Relaxed structures from a DFT study of these cases:
- tetrakis(dimethylamido)hafnium adsorbed on a full inhibitor layer of benzenethiol (bound by PhSH → C6H5* + S* + ½ H2; 1.9 per nm²) on bare Ru(0001)
- the reaction Hf(NMe2)4 → C8H23HfN4* + H* (by C-H scission; Hf(NMe2)4 = tetrakis(dimethylamido)hafnium) at a full inhibitor layer of benzenethiol (bound by PhSH → C6H5* + S* + ½ H2; 1.9 per nm²) on bare Ru(0001)
- the reaction [S]* + Hf(NMe2)4 → NMe2* + [S]Hf(NMe2)3* (Hf(NMe2)4 = tetrakis(dimethylamido)hafnium) at a full inhibitor layer of benzenethiol (bound by PhSH → C6H5* + S* + ½ H2; 1.9 per nm²) on bare Ru(0001)
- the reaction Hf(NMe2)4 → Hf(NMe2)3* + NMe2* (Hf(NMe2)4 = tetrakis(dimethylamido)hafnium) at a full inhibitor layer of benzenethiol (bound by PhSH → C6H5* + S* + ½ H2; 1.9 per nm²) on bare Ru(0001)
- tetrakis(dimethylamido)hafnium adsorbed on a full inhibitor layer of benzenethiol (bound by PhSH → C6H5* + S* + ½ H2; 1.9 per nm²), less one molecule per cell, on bare Ru(0001)
- the reaction Hf(NMe2)4 → C8H23HfN4* + H* (by C-H scission; Hf(NMe2)4 = tetrakis(dimethylamido)hafnium) at a full inhibitor layer of benzenethiol (bound by PhSH → C6H5* + S* + ½ H2; 1.9 per nm²), less one molecule per cell, on bare Ru(0001)

They can include metastable forms and reference structures, such as a clean host or a free molecule. Learned potentials proposed many of the starting structures, and made any amorphous part.

A slab (C26H39HfN4Ru100S3), relaxed in r2SCAN+rVV10 with the first 50 atoms held:
173
Lattice="13.485 0 0 -6.7425 11.6784 0 0 0 30" pbc="T T F"
Ru 0 1.557 6
Ru 2.697 1.557 6
Ru 5.394 1.557 6
Ru 8.091 1.557 6
Ru 10.788 1.557 6
Ru -1.349 3.893 6
Ru 1.348 3.893 6
Ru 4.045 3.893 6
Ru 6.742 3.893 6
Ru 9.439 3.893 6
Ru -2.697 6.229 6
Ru 0 6.229 6
Ru 2.697 6.229 6
Ru 5.394 6.229 6
Ru 8.091 6.229 6
Ru -4.046 8.564 6
Ru -1.349 8.564 6
Ru 1.348 8.564 6
Ru 4.045 8.564 6
Ru 6.742 8.564 6
Ru -5.394 10.9 6
Ru -2.697 10.9 6
Ru 0 10.9 6
Ru 2.697 10.9 6
Ru 5.394 10.9 6
Ru 1.348 0.779 8.126
Ru 4.045 0.779 8.126
Ru 6.742 0.779 8.126
Ru 9.439 0.779 8.126
Ru 12.136 0.779 8.126
Ru 0 3.114 8.126
Ru 2.697 3.114 8.126
Ru 5.394 3.114 8.126
Ru 8.091 3.114 8.126
Ru 10.788 3.114 8.126
Ru -1.349 5.45 8.126
Ru 1.348 5.45 8.126
Ru 4.045 5.45 8.126
Ru 6.742 5.45 8.126
Ru 9.439 5.45 8.126
Ru -2.697 7.786 8.126
Ru 0 7.786 8.126
Ru 2.697 7.786 8.126
Ru 5.394 7.786 8.126
Ru 8.091 7.786 8.126
Ru -4.046 10.121 8.126
Ru -1.349 10.121 8.126
Ru 1.348 10.121 8.126
Ru 4.045 10.121 8.126
Ru 6.742 10.121 8.126
Ru 8.089 1.567 10.246
Ru 10.792 1.552 10.226
Ru -1.351 3.899 10.248
Ru 1.353 3.891 10.243
Ru 6.736 3.897 10.236
Ru 9.426 3.892 10.245
Ru -2.708 6.218 10.248
Ru 0.008 6.222 10.231
Ru 2.68 6.236 10.243
Ru 8.087 6.229 10.242
Ru -4.047 8.55 10.223
Ru -1.342 8.568 10.233
Ru 1.345 8.551 10.242
Ru -5.379 10.902 10.242
Ru -2.701 10.897 10.244
Ru -0.002 10.903 10.227
Ru 2.705 10.899 10.246
Ru 0.001 1.555 10.251
Ru 2.689 1.559 10.251
Ru 5.387 1.566 10.255
Ru 4.048 3.881 10.254
Ru 5.398 6.234 10.265
Ru 4.033 8.547 10.262
Ru 6.744 8.568 10.263
Ru 5.398 10.894 10.255
Ru 4.023 0.815 12.322
Ru 6.749 0.776 12.308
Ru 9.445 0.789 12.317
Ru 12.122 0.783 12.306
Ru 0.042 3.113 12.275
Ru 2.678 3.114 12.287
Ru 5.377 3.111 12.341
Ru 8.064 3.131 12.345
Ru 10.779 3.097 12.303
Ru -1.323 5.4 12.339
Ru 1.37 5.432 12.29
Ru 4.013 5.434 12.272
Ru 6.766 5.479 12.333
Ru -0.006 7.747 12.343
Ru -2.723 7.84 12.328
Ru 5.407 7.774 12.348
Ru 8.07 7.797 12.28
Ru -4.027 10.143 12.31
Ru -1.326 10.131 12.315
Ru 1.349 10.137 12.286
Ru 4.042 10.097 12.335
Ru 6.774 10.132 12.291
Ru 1.311 0.781 12.362
Ru 9.441 5.437 12.374
Ru 2.687 7.777 12.365
C -2.934 6.035 13.993
C 3.77 8.305 14.038
S 0.055 10.929 14.041
C -4.265 11.21 14.038
S 10.8 1.57 14.054
S 6.67 3.954 14.087
H 7.098 10.617 14.25
C -1.727 5.338 14.434
C -3.027 7.429 14.413
C -5.644 11.444 14.377
H 3.116 5.134 14.535
C -0.526 6.094 14.541
H 4.756 6.376 14.489
C -0.538 7.534 14.514
C 4.836 7.46 14.528
C -1.834 8.172 14.566
C 3.698 9.611 14.646
H 2.776 10.182 14.588
H 4.506 0.012 14.707
H -3.975 7.853 14.731
C 3.45 0.245 14.81
H 3.562 3.44 14.831
H -1.771 4.314 14.784
H 0.386 5.595 14.863
H -1.895 9.19 14.931
H 0.305 8.06 14.953
C 3.247 4.356 15.342
C 0.736 0.721 15.36
H 8.171 1.18 15.423
C 5.824 7.952 15.404
H -0.315 0.879 15.576
C 4.673 10.048 15.553
H 2.226 4.198 15.732
C 3.064 1.114 15.826
H 6.581 7.258 15.756
H 8.627 2.823 15.852
H 8.66 5.065 15.863
C 5.758 9.249 15.896
H 4.545 11.023 16.012
C 1.716 1.382 16.076
C 8.194 1.903 16.252
N 4.175 4.759 16.34
H 3.829 1.598 16.425
H 3.353 6.716 16.438
H 8.706 6.719 16.463
H 6.511 9.612 16.586
H 6.202 0.126 16.672
N 6.882 2.128 16.818
C 8.6 5.667 16.773
H 1.436 2.085 16.851
H 8.889 1.509 17.011
Hf 6.004 3.989 17.021
C 3.651 5.888 17.096
C 6.377 0.913 17.421
H 9.475 5.433 17.4
N 7.352 5.459 17.478
H 2.763 5.602 17.68
H 4.396 6.275 17.796
H 5.439 1.098 17.95
H 7.095 0.503 18.149
H 7.21 7.419 18.268
H 3.178 3.556 18.473
C 7.239 6.368 18.599
N 5.232 3.611 18.866
H 6.331 6.167 19.172
C 3.874 3.376 19.293
H 8.096 6.271 19.283
H 3.734 2.337 19.634
H 7.204 3.455 19.585
C 6.176 3.297 19.923
H 3.588 4.026 20.135
H 6.088 2.25 20.249
H 6.014 3.931 20.808

A slab (C26H39HfN4Ru100S3), relaxed in r2SCAN+rVV10 with the first 50 atoms held:
173
Lattice="13.485 0 0 -6.7425 11.6784 0 0 0 30" pbc="T T F"
Ru 0 1.557 6
Ru 2.697 1.557 6
Ru 5.394 1.557 6
Ru 8.091 1.557 6
Ru 10.788 1.557 6
Ru -1.349 3.893 6
Ru 1.348 3.893 6
Ru 4.045 3.893 6
Ru 6.742 3.893 6
Ru 9.439 3.893 6
Ru -2.697 6.229 6
Ru 0 6.229 6
Ru 2.697 6.229 6
Ru 5.394 6.229 6
Ru 8.091 6.229 6
Ru -4.046 8.564 6
Ru -1.349 8.564 6
Ru 1.348 8.564 6
Ru 4.045 8.564 6
Ru 6.742 8.564 6
Ru -5.394 10.9 6
Ru -2.697 10.9 6
Ru 0 10.9 6
Ru 2.697 10.9 6
Ru 5.394 10.9 6
Ru 1.348 0.779 8.126
Ru 4.045 0.779 8.126
Ru 6.742 0.779 8.126
Ru 9.439 0.779 8.126
Ru 12.136 0.779 8.126
Ru 0 3.114 8.126
Ru 2.697 3.114 8.126
Ru 5.394 3.114 8.126
Ru 8.091 3.114 8.126
Ru 10.788 3.114 8.126
Ru -1.349 5.45 8.126
Ru 1.348 5.45 8.126
Ru 4.045 5.45 8.126
Ru 6.742 5.45 8.126
Ru 9.439 5.45 8.126
Ru -2.697 7.786 8.126
Ru 0 7.786 8.126
Ru 2.697 7.786 8.126
Ru 5.394 7.786 8.126
Ru 8.091 7.786 8.126
Ru -4.046 10.121 8.126
Ru -1.349 10.121 8.126
Ru 1.348 10.121 8.126
Ru 4.045 10.121 8.126
Ru 6.742 10.121 8.126
Ru 10.786 1.55 10.217
Ru -0.008 1.568 10.23
Ru 2.691 1.56 10.218
Ru 5.395 1.569 10.237
Ru 8.093 1.561 10.237
Ru 6.743 3.89 10.237
Ru 9.433 3.896 10.237
Ru -2.707 6.226 10.249
Ru 0.013 6.22 10.232
Ru 2.686 6.229 10.249
Ru 5.39 6.224 10.249
Ru 8.09 6.229 10.235
Ru 1.348 8.548 10.242
Ru -1.339 8.57 10.239
Ru 4.029 8.552 10.236
Ru 6.747 8.571 10.238
Ru -0.007 10.898 10.229
Ru 2.701 10.893 10.239
Ru 5.409 10.897 10.234
Ru -1.351 3.906 10.253
Ru 1.354 3.891 10.253
Ru 4.046 3.872 10.262
Ru -4.046 8.568 10.251
Ru -5.393 10.884 10.277
Ru -2.707 10.888 10.271
Ru 1.276 0.779 12.306
Ru 4.065 0.789 12.317
Ru 6.763 0.764 12.301
Ru 9.447 0.786 12.31
Ru 12.111 0.8 12.293
Ru 0.003 3.114 12.276
Ru 2.692 3.106 12.345
Ru 5.424 3.122 12.342
Ru 8.095 3.118 12.331
Ru 10.778 3.089 12.289
Ru -1.32 5.411 12.336
Ru 4.02 5.433 12.274
Ru 6.778 5.436 12.295
Ru 1.387 5.456 12.297
Ru 0.002 7.743 12.34
Ru 8.078 7.8 12.277
Ru -2.721 7.854 12.332
Ru -1.307 10.129 12.338
Ru 1.363 10.127 12.288
Ru 4.032 10.104 12.297
Ru 9.448 5.443 12.37
Ru 2.655 7.749 12.394
Ru 5.421 7.696 12.351
Ru 6.705 10.07 12.366
Ru -4.065 10.165 12.409
C -2.905 6.045 13.981
C 3.824 8.267 13.994
C -4.15 11.522 14.029
S 10.779 1.603 14.064
S 6.777 3.947 14.072
S 0.127 10.935 14.051
C 1.356 0.537 14.393
C 3.805 0.554 14.427
C -1.712 5.329 14.432
C -2.977 7.44 14.409
C 4.904 7.377 14.385
C 3.96 9.666 14.404
C 1.349 1.966 14.458
C 2.576 2.714 14.514
C -0.502 6.067 14.546
C -0.488 7.506 14.515
C 6.222 7.924 14.457
C 6.425 9.363 14.536
C 3.791 1.966 14.597
C -1.772 8.164 14.566
C 5.269 10.183 14.624
H 4.729 6.347 14.692
H 0.495 0.006 14.762
H 0.422 2.461 14.757
H -1.775 4.301 14.767
H 7.034 7.268 14.758
H -3.907 7.867 14.769
H 3.104 10.21 14.788
H -2.094 11.672 14.805
H 2.554 3.72 14.915
H 0.405 5.556 14.869
H 0.369 8.019 14.94
H -1.818 9.181 14.935
H 4.675 2.457 14.991
H 7.358 9.708 14.97
H 5.356 11.19 15.012
H 8.664 5.919 15.566
H 9.356 3.542 16.127
H 3.101 5.828 16.138
H 5.867 0.825 16.227
H 7.245 1.915 16.217
C 8.534 6.057 16.651
H 3.362 4.219 16.847
H 7.791 6.844 16.814
C 6.499 1.452 16.867
C 3.426 5.291 17.047
H 4.646 7.718 17.01
H 9.495 6.417 17.05
C 9.147 3.807 17.175
N 8.124 4.828 17.28
N 4.769 5.644 17.444
H 7.017 0.77 17.56
H 3.906 1.351 17.62
N 5.713 2.448 17.564
H 10.092 4.144 17.63
H 8.844 2.891 17.693
H 2.69 5.534 17.832
C 4.866 7.033 17.843
Hf 6.277 4.364 17.97
H 5.874 7.267 18.203
C 4.62 1.844 18.298
H 4.166 7.272 18.659
H 4.064 2.598 18.865
H 4.972 1.086 19.014
N 6.371 4.597 19.996
H 8.458 4.597 20.198
H 4.278 4.708 20.162
C 7.561 4.65 20.818
C 5.17 4.69 20.797
H 5.158 5.61 21.401
H 7.609 5.584 21.399
H 5.067 3.844 21.494
H 7.597 3.821 21.541

A slab (C26H39HfN4Ru100S3), relaxed in r2SCAN+rVV10 with the first 50 atoms held:
173
Lattice="13.485 0 0 -6.7425 11.6784 0 0 0 30" pbc="T T F"
Ru 0 1.557 6
Ru 2.697 1.557 6
Ru 5.394 1.557 6
Ru 8.091 1.557 6
Ru 10.788 1.557 6
Ru -1.349 3.893 6
Ru 1.348 3.893 6
Ru 4.045 3.893 6
Ru 6.742 3.893 6
Ru 9.439 3.893 6
Ru -2.697 6.229 6
Ru 0 6.229 6
Ru 2.697 6.229 6
Ru 5.394 6.229 6
Ru 8.091 6.229 6
Ru -4.046 8.564 6
Ru -1.349 8.564 6
Ru 1.348 8.564 6
Ru 4.045 8.564 6
Ru 6.742 8.564 6
Ru -5.394 10.9 6
Ru -2.697 10.9 6
Ru 0 10.9 6
Ru 2.697 10.9 6
Ru 5.394 10.9 6
Ru 1.348 0.779 8.126
Ru 4.045 0.779 8.126
Ru 6.742 0.779 8.126
Ru 9.439 0.779 8.126
Ru 12.136 0.779 8.126
Ru 0 3.114 8.126
Ru 2.697 3.114 8.126
Ru 5.394 3.114 8.126
Ru 8.091 3.114 8.126
Ru 10.788 3.114 8.126
Ru -1.349 5.45 8.126
Ru 1.348 5.45 8.126
Ru 4.045 5.45 8.126
Ru 6.742 5.45 8.126
Ru 9.439 5.45 8.126
Ru -2.697 7.786 8.126
Ru 0 7.786 8.126
Ru 2.697 7.786 8.126
Ru 5.394 7.786 8.126
Ru 8.091 7.786 8.126
Ru -4.046 10.121 8.126
Ru -1.349 10.121 8.126
Ru 1.348 10.121 8.126
Ru 4.045 10.121 8.126
Ru 6.742 10.121 8.126
Ru 2.692 1.556 10.238
Ru 5.385 1.565 10.249
Ru 8.09 1.565 10.246
Ru 10.793 1.551 10.223
Ru -1.35 3.897 10.247
Ru 6.737 3.898 10.231
Ru 9.428 3.893 10.243
Ru 0 6.229 10.221
Ru 2.679 6.232 10.243
Ru 8.087 6.228 10.242
Ru -4.049 8.55 10.225
Ru -1.343 8.568 10.231
Ru 1.34 8.556 10.24
Ru -5.381 10.908 10.242
Ru -2.702 10.897 10.238
Ru 0 10.902 10.228
Ru 2.699 10.897 10.248
Ru 0.01 1.55 10.258
Ru 1.352 3.892 10.251
Ru 4.046 3.884 10.263
Ru -2.709 6.218 10.251
Ru 5.406 6.237 10.253
Ru 4.031 8.547 10.26
Ru 6.742 8.567 10.262
Ru 5.395 10.892 10.254
Ru 4.034 0.806 12.288
Ru 6.741 0.78 12.307
Ru 9.449 0.786 12.313
Ru 12.119 0.781 12.3
Ru 0.035 3.101 12.278
Ru 2.689 3.095 12.33
Ru 5.389 3.104 12.339
Ru 8.068 3.127 12.331
Ru 10.781 3.094 12.298
Ru -1.323 5.397 12.338
Ru 1.358 5.443 12.31
Ru 4.029 5.447 12.272
Ru 6.764 5.467 12.335
Ru -0.007 7.748 12.336
Ru -2.722 7.837 12.33
Ru 5.4 7.774 12.347
Ru 8.07 7.791 12.28
Ru -4.03 10.134 12.305
Ru -1.338 10.136 12.315
Ru 1.338 10.139 12.296
Ru 4.035 10.096 12.334
Ru 6.768 10.145 12.301
Ru 1.327 0.765 12.409
Ru 9.44 5.434 12.371
Ru 2.685 7.788 12.351
H 2.667 4.694 13.356
C -2.93 6.021 13.99
C 3.729 8.291 14.047
S 0.024 10.95 14.049
S 10.801 1.566 14.05
S 6.697 3.927 14.103
H 6.971 10.382 14.143
C -4.386 11.047 14.089
C -5.797 11.28 14.277
C -1.726 5.317 14.431
H 4.691 6.337 14.405
C -3.012 7.416 14.412
C -0.521 6.064 14.538
C 4.77 7.42 14.534
C -0.52 7.506 14.506
C -1.813 8.151 14.56
H 2.77 10.186 14.587
H -3.954 7.845 14.742
C 3.666 9.58 14.684
H -1.774 4.288 14.771
H 4.342 2.259 14.925
H 0.388 5.559 14.857
H 0.326 8.027 14.944
H -1.865 9.167 14.927
H 2.569 2.828 14.955
H -2.438 11.323 15.015
C -3.504 11.516 15.101
C 3.614 3.008 15.222
C 0.496 0.411 15.372
C 5.744 7.865 15.446
H 12.925 0.634 15.463
H 2.908 5.76 15.482
H 8.397 0.971 15.603
C 4.614 9.97 15.636
H 8.74 2.678 15.829
H 6.504 7.157 15.765
N 3.994 4.021 15.92
H 8.753 4.936 15.869
C 5.677 9.142 15.985
H 4.49 10.933 16.12
C 2.756 0.49 16.222
C 1.391 0.826 16.328
C 8.381 1.783 16.342
C 2.995 5.018 16.283
H 2.014 4.557 16.432
H 8.678 6.603 16.422
C 8.568 5.558 16.747
H 6.421 9.478 16.698
Hf 6.068 3.749 16.795
H -0.23 11.613 16.844
N 7.05 1.977 16.884
H 3.441 0.77 17.016
H 9.103 1.534 17.136
H 1.041 1.404 17.177
H 3.298 5.527 17.199
N 7.246 5.329 17.299
C 6.589 0.774 17.549
H 9.361 5.365 17.486
H 5.61 0.934 18.005
H 2.982 3.077 18.011
H 7.046 7.296 18.044
H 7.288 0.467 18.343
C 6.972 6.253 18.384
N 4.985 3.472 18.507
H 5.968 6.1 18.782
C 3.637 3.117 18.88
H 7.691 6.132 19.209
H 3.607 2.127 19.363
H 6.897 3.611 19.403
H 3.208 3.83 19.6
C 5.858 3.396 19.672
H 5.836 2.392 20.121
H 5.56 4.116 20.448

A slab (C26H39HfN4Ru100S3), relaxed in r2SCAN+rVV10 with the first 50 atoms held:
173
Lattice="13.485 0 0 -6.7425 11.6784 0 0 0 30" pbc="T T F"
Ru 0 1.557 6
Ru 2.697 1.557 6
Ru 5.394 1.557 6
Ru 8.091 1.557 6
Ru 10.788 1.557 6
Ru -1.349 3.893 6
Ru 1.348 3.893 6
Ru 4.045 3.893 6
Ru 6.742 3.893 6
Ru 9.439 3.893 6
Ru -2.697 6.229 6
Ru 0 6.229 6
Ru 2.697 6.229 6
Ru 5.394 6.229 6
Ru 8.091 6.229 6
Ru -4.046 8.564 6
Ru -1.349 8.564 6
Ru 1.348 8.564 6
Ru 4.045 8.564 6
Ru 6.742 8.564 6
Ru -5.394 10.9 6
Ru -2.697 10.9 6
Ru 0 10.9 6
Ru 2.697 10.9 6
Ru 5.394 10.9 6
Ru 1.348 0.779 8.126
Ru 4.045 0.779 8.126
Ru 6.742 0.779 8.126
Ru 9.439 0.779 8.126
Ru 12.136 0.779 8.126
Ru 0 3.114 8.126
Ru 2.697 3.114 8.126
Ru 5.394 3.114 8.126
Ru 8.091 3.114 8.126
Ru 10.788 3.114 8.126
Ru -1.349 5.45 8.126
Ru 1.348 5.45 8.126
Ru 4.045 5.45 8.126
Ru 6.742 5.45 8.126
Ru 9.439 5.45 8.126
Ru -2.697 7.786 8.126
Ru 0 7.786 8.126
Ru 2.697 7.786 8.126
Ru 5.394 7.786 8.126
Ru 8.091 7.786 8.126
Ru -4.046 10.121 8.126
Ru -1.349 10.121 8.126
Ru 1.348 10.121 8.126
Ru 4.045 10.121 8.126
Ru 6.742 10.121 8.126
Ru -0.006 1.565 10.23
Ru 2.69 1.559 10.223
Ru 5.392 1.571 10.244
Ru 8.093 1.563 10.242
Ru 10.788 1.552 10.216
Ru 6.742 3.9 10.241
Ru 9.43 3.896 10.238
Ru -2.712 6.223 10.249
Ru 0.007 6.228 10.224
Ru 2.686 6.231 10.243
Ru 8.086 6.233 10.246
Ru 1.351 8.547 10.247
Ru -4.047 8.559 10.236
Ru -1.343 8.571 10.235
Ru -0.003 10.903 10.223
Ru 2.704 10.898 10.242
Ru 5.401 10.892 10.243
Ru -1.351 3.906 10.251
Ru 1.359 3.891 10.251
Ru 4.049 3.881 10.254
Ru 5.4 6.232 10.259
Ru 4.026 8.549 10.258
Ru 6.747 8.57 10.258
Ru -5.383 10.894 10.254
Ru -2.71 10.896 10.254
Ru 1.264 0.791 12.349
Ru 4.05 0.783 12.309
Ru 6.754 0.763 12.302
Ru 9.448 0.792 12.307
Ru 12.117 0.771 12.285
Ru 0.013 3.118 12.264
Ru 5.422 3.138 12.329
Ru 8.08 3.129 12.325
Ru 10.784 3.099 12.289
Ru -1.325 5.411 12.343
Ru 1.36 5.44 12.31
Ru 4.023 5.433 12.277
Ru 6.764 5.466 12.34
Ru -2.722 7.849 12.334
Ru -0.016 7.753 12.331
Ru 5.418 7.786 12.316
Ru 8.071 7.827 12.285
Ru -1.312 10.134 12.316
Ru 1.348 10.133 12.28
Ru 4.049 10.11 12.334
Ru 6.748 10.113 12.281
Ru 2.687 3.094 12.366
Ru 9.437 5.442 12.365
Ru -4.073 10.14 12.387
Ru 2.702 7.812 12.45
H 2.64 6.241 13.391
S 10.82 1.585 14.037
C -2.949 6.041 13.988
S 0.077 10.922 14.048
C -4.163 11.415 14.027
S 6.776 3.912 14.135
C 3.8 8.51 14.069
C 1.288 0.299 14.402
C 3.741 0.533 14.417
C -1.754 5.328 14.436
H 4.94 6.659 14.377
C -3.024 7.435 14.413
C 1.155 1.722 14.475
C 2.327 2.577 14.529
C -0.545 6.066 14.545
C -0.533 7.508 14.502
C 3.599 1.938 14.595
C 4.913 7.732 14.552
C -1.821 8.163 14.561
H 2.741 10.347 14.618
H -3.964 7.871 14.739
C 3.677 9.806 14.682
H -6.28 11.336 14.698
H 4.63 0.05 14.803
H 0.197 2.139 14.785
H -1.816 4.3 14.772
H 4.125 4.608 14.864
H 0.358 5.554 14.875
H 0.319 8.027 14.933
H -1.866 9.184 14.92
H 4.456 2.493 14.957
H 2.204 3.556 14.978
C 5.884 8.252 15.412
C 4.649 10.292 15.571
H 8.858 0.829 15.679
H 6.702 7.606 15.716
C 3.984 5.153 15.799
H 8.617 5.815 15.796
H 3.071 5.746 15.907
C 5.771 9.545 15.908
H 4.494 11.269 16.017
H 7.204 1.051 16.228
C 8.252 1.174 16.525
H 6.517 9.942 16.587
H 10.631 2.406 16.675
N 4.88 5.114 16.697
Hf 6.938 3.804 16.752
N 8.533 2.554 16.87
C 8.712 6.114 16.85
H 8.493 7.192 16.906
H 9.77 5.985 17.123
H 3.861 2.911 17.292
H 8.433 0.501 17.379
C 9.865 2.716 17.399
H 10.048 3.758 17.665
N 7.826 5.34 17.695
C 4.656 5.898 17.904
H 3.665 6.361 17.91
H 4.218 1.348 18.023
H 5.422 6.672 17.962
C 4.393 2.431 18.111
N 5.811 2.731 18.09
H 10.01 2.102 18.304
H 4.774 5.248 18.772
H 6.303 0.934 19.104
H 3.925 2.752 19.056
C 7.948 5.67 19.093
C 6.458 2.02 19.182
H 7.532 2.211 19.192
H 7.675 6.718 19.288
H 8.98 5.535 19.45
H 7.295 5.033 19.694
H 6.045 2.334 20.153

A slab (C18H15Ru100S3), relaxed in r2SCAN+rVV10 with the first 50 atoms held:
136
Lattice="13.485 0 0 -6.7425 11.6784 0 0 0 22.5" pbc="T T F"
Ru 0 1.557 6
Ru 2.697 1.557 6
Ru 5.394 1.557 6
Ru 8.091 1.557 6
Ru 10.788 1.557 6
Ru -1.349 3.893 6
Ru 1.348 3.893 6
Ru 4.045 3.893 6
Ru 6.742 3.893 6
Ru 9.439 3.893 6
Ru -2.697 6.229 6
Ru 0 6.229 6
Ru 2.697 6.229 6
Ru 5.394 6.229 6
Ru 8.091 6.229 6
Ru -4.046 8.564 6
Ru -1.349 8.564 6
Ru 1.348 8.564 6
Ru 4.045 8.564 6
Ru 6.742 8.564 6
Ru -5.394 10.9 6
Ru -2.697 10.9 6
Ru 0 10.9 6
Ru 2.697 10.9 6
Ru 5.394 10.9 6
Ru 1.348 0.779 8.126
Ru 4.045 0.779 8.126
Ru 6.742 0.779 8.126
Ru 9.439 0.779 8.126
Ru 12.136 0.779 8.126
Ru 0 3.114 8.126
Ru 2.697 3.114 8.126
Ru 5.394 3.114 8.126
Ru 8.091 3.114 8.126
Ru 10.788 3.114 8.126
Ru -1.349 5.45 8.126
Ru 1.348 5.45 8.126
Ru 4.045 5.45 8.126
Ru 6.742 5.45 8.126
Ru 9.439 5.45 8.126
Ru -2.697 7.786 8.126
Ru 0 7.786 8.126
Ru 2.697 7.786 8.126
Ru 5.394 7.786 8.126
Ru 8.091 7.786 8.126
Ru -4.046 10.121 8.126
Ru -1.349 10.121 8.126
Ru 1.348 10.121 8.126
Ru 4.045 10.121 8.126
Ru 6.742 10.121 8.126
Ru 10.792 1.549 10.232
Ru 0.002 1.555 10.249
Ru 2.687 1.565 10.234
Ru 5.403 1.573 10.245
Ru 8.095 1.551 10.226
Ru -1.356 3.903 10.248
Ru 1.35 3.893 10.242
Ru 6.734 3.9 10.243
Ru -2.704 6.225 10.222
Ru 0.011 6.223 10.225
Ru 2.685 6.226 10.237
Ru 5.391 6.245 10.235
Ru -4.041 8.541 10.241
Ru -1.344 8.575 10.241
Ru 1.336 8.563 10.234
Ru -2.687 10.89 10.231
Ru -0.007 10.904 10.234
Ru 4.047 3.892 10.26
Ru 9.438 3.903 10.266
Ru 8.1 6.219 10.265
Ru 4.036 8.551 10.256
Ru 6.741 8.562 10.264
Ru -5.384 10.898 10.25
Ru 2.706 10.895 10.253
Ru 5.401 10.888 10.264
Ru 1.394 0.788 12.341
Ru 4.032 0.828 12.284
Ru 6.753 0.823 12.316
Ru 9.455 0.784 12.325
Ru 12.14 0.764 12.317
Ru 0.029 3.116 12.274
Ru 5.368 3.117 12.298
Ru 8.046 3.126 12.316
Ru 10.818 3.079 12.318
Ru 2.684 3.15 12.292
Ru -1.328 5.418 12.306
Ru 1.386 5.427 12.295
Ru 4.053 5.42 12.276
Ru 6.765 5.439 12.326
Ru -2.722 7.831 12.349
Ru 2.667 7.774 12.318
Ru 8.064 7.813 12.291
Ru -4.047 10.128 12.315
Ru -1.35 10.141 12.342
Ru 1.339 10.145 12.304
Ru 4.049 10.086 12.336
Ru 6.763 10.135 12.317
Ru 0.008 7.752 12.351
Ru 5.391 7.765 12.368
Ru 9.41 5.394 12.553
C -2.781 6.088 13.972
C 3.695 8.161 14.026
C -4.713 11.028 14.034
S 0.033 10.998 14.041
S 10.824 1.538 14.067
S 7.919 4.576 14.126
H 3.794 0.71 14.152
C 2.656 0.623 14.267
H 4.419 6.095 14.32
C -1.558 5.416 14.408
C -2.964 7.455 14.438
C -0.395 6.234 14.533
C 4.623 7.168 14.495
C -0.482 7.662 14.528
C -1.804 8.25 14.58
H 2.872 10.114 14.574
C 3.677 9.401 14.745
H -1.572 4.4 14.787
H 0.544 5.775 14.84
H -3.927 7.802 14.801
H 7.203 9.714 14.79
H 0.346 8.228 14.941
C -5.825 10.703 14.862
H -1.905 9.261 14.955
C 2.156 1.527 15.243
H 2.678 2.464 15.41
C 5.514 7.442 15.554
C 4.521 9.616 15.828
C -6.265 11.584 15.844
H 6.191 6.661 15.883
C 1.072 1.161 16.015
C 5.459 8.656 16.215
H 4.415 10.539 16.386
H 6.4 11.301 16.488
H 0.695 1.836 16.774
H 6.117 8.844 17.056
